Relaxed structures: Fm-3m Ni(111) on P63/mmc Al5C3N(0001)

7 cells of Ni(111) on 4 of Al5C3N(0001), with [3-1-2] along [11-20]; the film is strained by +2.4% and +2.4% in the plane and −2.6% along its normal. The learned potential PET-MAD placed the film on the substrate, for up to three pairs of terminations. DFT then relaxed up to 6 Å on each side of the interface, with the rest of the substrate held and the rest of the film rigid, and the same atoms of each slab alone.

The interface (Al40C24N8Ni42), relaxed in r2SCAN+rVV10:
114
Lattice="6.6445 0 0 -3.3223 5.7543 0 0 0 44.8" pbc="T T F"
N -1.659 2.874 7.116
N 1.663 2.874 7.116
N -3.32 5.751 7.116
N 0.002 5.751 7.116
Al 1.663 0.956 7.255
Al 4.985 0.956 7.255
Al 0.001 3.833 7.255
Al 3.324 3.833 7.255
Al 1.662 2.873 9.146
Al 4.985 2.873 9.146
Al 0.001 5.75 9.146
Al 3.324 5.75 9.146
C 1.663 0.955 9.466
C 4.985 0.955 9.466
C 0.002 3.832 9.466
C 3.324 3.832 9.466
Al 1.661 0.959 11.378
Al 4.984 0.959 11.378
Al 0 3.836 11.378
Al 3.322 3.836 11.378
C 0 0 12.368
C 3.322 0 12.368
C -1.661 2.877 12.368
C 1.661 2.877 12.368
Al 0 1.918 13.359
Al 3.322 1.918 13.359
Al -1.661 4.795 13.359
Al 1.661 4.795 13.359
C 0 1.918 15.275
C 3.322 1.918 15.275
C -1.661 4.795 15.275
C 1.661 4.795 15.275
Al 0 0 15.567
Al 3.322 0 15.567
Al -1.661 2.877 15.567
Al 1.661 2.877 15.567
N 0 0 17.557
N 3.322 0 17.557
Al 0 1.918 17.557
Al 3.322 1.918 17.557
N -1.661 2.877 17.557
N 1.661 2.877 17.557
Al -1.661 4.795 17.557
Al 1.661 4.795 17.557
Al 0 0 19.548
Al 3.322 0 19.548
Al -1.661 2.877 19.548
Al 1.661 2.877 19.548
C 0 1.918 19.84
C 3.322 1.918 19.84
C -1.661 4.795 19.84
C 1.661 4.795 19.84
Al 0.007 1.914 21.75
Al 3.328 1.92 21.748
Al -1.664 4.805 21.749
Al 1.674 4.801 21.749
C 0.013 0.002 22.744
C 3.333 0.014 22.736
C -1.66 2.881 22.732
C 1.672 2.878 22.735
Al 4.999 0.961 23.739
Al 0.005 3.849 23.692
Al 3.335 3.836 23.74
Al 1.675 0.972 23.751
C 0.009 3.862 25.568
C 1.679 0.989 25.687
C 5.015 0.959 25.661
C 3.35 3.834 25.676
Al 0.027 0.001 25.931
Al -1.6 2.875 25.905
Al 1.655 2.937 25.912
Al 0.006 5.749 25.944
Ni -0.04 3.803 27.733
Ni -0.686 1.353 27.871
Ni 2.325 4.546 27.929
Ni 1.805 2.014 28.035
Ni 4.107 3.041 28.038
Ni -1.886 5.477 27.957
Ni 3.783 0.53 28.156
Ni 0.37 2.429 29.872
Ni -1.458 4.101 29.887
Ni 0.91 4.847 29.909
Ni 3.257 5.73 29.887
Ni 2.342 0.765 30.006
Ni 4.694 1.676 29.978
Ni 2.736 3.218 29.969
Ni 5.174 0.243 31.889
Ni 0.885 1.058 31.893
Ni 3.266 1.888 31.924
Ni -0.993 2.727 31.903
Ni 1.351 3.523 31.907
Ni 3.737 4.354 31.885
Ni -0.519 5.153 31.915
Ni 3.741 0.511 33.884
Ni -0.53 1.333 33.884
Ni 1.843 2.155 33.884
Ni 4.216 2.977 33.884
Ni -0.056 3.799 33.884
Ni 2.317 4.621 33.884
Ni -1.954 5.443 33.884
Ni 2.317 0.785 35.834
Ni 4.69 1.607 35.834
Ni 0.419 2.429 35.834
Ni 2.792 3.251 35.834
Ni -1.48 4.073 35.834
Ni 0.893 4.895 35.834
Ni 3.266 5.717 35.834
Ni 5.165 0.237 37.785
Ni 0.893 1.059 37.785
Ni 3.266 1.881 37.785
Ni -1.005 2.703 37.785
Ni 1.368 3.525 37.785
Ni 3.741 4.347 37.785
Ni -0.531 5.169 37.785

The strained slab of Fm-3m Ni(111) alone (Ni42), relaxed in r2SCAN+rVV10:
42
Lattice="6.6445 0 0 -3.3223 5.7543 0 0 0 23.04" pbc="T T F"
Ni 3.748 0.517 6.603
Ni -0.524 1.339 6.603
Ni 1.849 2.162 6.603
Ni 4.222 2.983 6.603
Ni -0.049 3.806 6.603
Ni 2.324 4.628 6.603
Ni -1.948 5.45 6.603
Ni 2.327 0.794 8.549
Ni 4.7 1.616 8.549
Ni 0.428 2.438 8.549
Ni 2.801 3.26 8.549
Ni -1.47 4.082 8.549
Ni 0.903 4.904 8.549
Ni 3.276 5.726 8.549
Ni 5.173 0.245 10.518
Ni 0.901 1.067 10.518
Ni 3.274 1.889 10.518
Ni -0.997 2.711 10.518
Ni 1.376 3.533 10.518
Ni 3.749 4.355 10.518
Ni -0.522 5.177 10.518
Ni 3.749 0.519 12.495
Ni -0.523 1.341 12.495
Ni 1.85 2.163 12.495
Ni 4.223 2.985 12.495
Ni -0.048 3.807 12.495
Ni 2.325 4.629 12.495
Ni -1.947 5.451 12.495
Ni 2.325 0.793 14.445
Ni 4.698 1.615 14.445
Ni 0.426 2.437 14.445
Ni 2.8 3.259 14.445
Ni -1.472 4.081 14.445
Ni 0.901 4.903 14.445
Ni 3.274 5.725 14.445
Ni 5.173 0.245 16.396
Ni 0.901 1.067 16.396
Ni 3.274 1.889 16.396
Ni -0.997 2.711 16.396
Ni 1.376 3.533 16.396
Ni 3.749 4.355 16.396
Ni -0.523 5.177 16.396

The interface (Al40C24N8Ni42), relaxed in r2SCAN+rVV10:
114
Lattice="6.6445 0 0 -3.3223 5.7543 0 0 0 44.8" pbc="T T F"
Al 1.66 2.876 7.083
Al 4.983 2.876 7.083
Al -0.001 5.753 7.083
Al 3.322 5.753 7.083
C 0 1.917 7.326
C 3.322 1.917 7.326
C -1.662 4.794 7.326
C 1.661 4.794 7.326
Al 0.003 1.916 9.268
Al 3.326 1.916 9.268
Al -1.658 4.793 9.268
Al 1.665 4.793 9.268
C -1.66 2.875 10.274
C 1.662 2.875 10.274
C -3.322 5.753 10.274
C 0.001 5.753 10.274
Al 1.661 0.958 11.259
Al 4.984 0.958 11.259
Al 0 3.835 11.259
Al 3.323 3.835 11.259
C 1.661 0.959 13.173
C 4.983 0.959 13.173
C 0 3.836 13.173
C 3.322 3.836 13.173
Al 0 0 13.465
Al 3.322 0 13.465
Al -1.661 2.877 13.465
Al 1.661 2.877 13.465
N 0 0 15.455
N 3.322 0 15.455
Al 1.661 0.959 15.455
Al 4.983 0.959 15.455
N -1.661 2.877 15.455
N 1.661 2.877 15.455
Al 0 3.836 15.455
Al 3.322 3.836 15.455
Al 0 0 17.445
Al 3.322 0 17.445
Al -1.661 2.877 17.445
Al 1.661 2.877 17.445
C 1.661 0.959 17.737
C 4.983 0.959 17.737
C 0 3.836 17.737
C 3.322 3.836 17.737
Al 1.661 0.959 19.653
Al 4.983 0.959 19.653
Al 0 3.836 19.653
Al 3.322 3.836 19.653
C 0 0 20.644
C 3.322 0 20.644
C -1.661 2.877 20.644
C 1.661 2.877 20.644
Al 0.009 1.918 21.633
Al 3.326 1.913 21.635
Al -1.663 4.785 21.634
Al 1.658 4.799 21.633
C 0.028 1.913 23.545
C 3.331 1.904 23.546
C -1.671 4.768 23.548
C 1.658 4.803 23.545
Al 4.994 2.846 23.847
Al 1.69 2.883 23.842
Al -3.319 5.749 23.826
Al -0.018 5.746 23.848
Al 0.044 1.91 25.761
N -1.623 2.84 25.848
N 1.682 2.9 25.831
Al -1.678 4.758 25.784
Al 1.651 4.806 25.775
N -0.03 5.72 25.84
Al 3.332 1.903 25.875
N -3.32 5.753 25.852
Ni -1.004 2.669 27.917
Ni 1.519 3.337 27.891
Ni -0.323 5.197 27.899
Ni 5.323 0.152 28.097
Ni 0.997 0.959 28.085
Ni 3.863 4.265 28.139
Ni 3.388 1.803 28.276
Ni 0.076 3.724 29.907
Ni 3.919 0.389 30.039
Ni -0.418 1.294 30.009
Ni 1.91 2.057 30.032
Ni 2.42 4.505 30.012
Ni -1.782 5.358 30.007
Ni 4.36 2.942 30.056
Ni 2.452 0.695 31.985
Ni 4.825 1.533 31.989
Ni 0.54 2.362 31.986
Ni 2.912 3.167 31.993
Ni -1.331 3.997 31.991
Ni 1.024 4.798 31.986
Ni -3.243 5.637 31.975
Ni 5.295 0.151 33.967
Ni 1.024 0.974 33.967
Ni 3.397 1.796 33.967
Ni -0.874 2.618 33.967
Ni 1.499 3.44 33.967
Ni 3.872 4.262 33.967
Ni -0.4 5.084 33.967
Ni 3.872 0.425 35.917
Ni -0.4 1.248 35.917
Ni 1.973 2.07 35.917
Ni 4.346 2.892 35.917
Ni 0.075 3.714 35.917
Ni 2.448 4.536 35.917
Ni -1.824 5.358 35.917
Ni 2.448 0.7 37.867
Ni 4.821 1.522 37.867
Ni 0.549 2.344 37.867
Ni 2.922 3.166 37.867
Ni -1.349 3.988 37.867
Ni 1.024 4.81 37.867
Ni -3.248 5.632 37.867
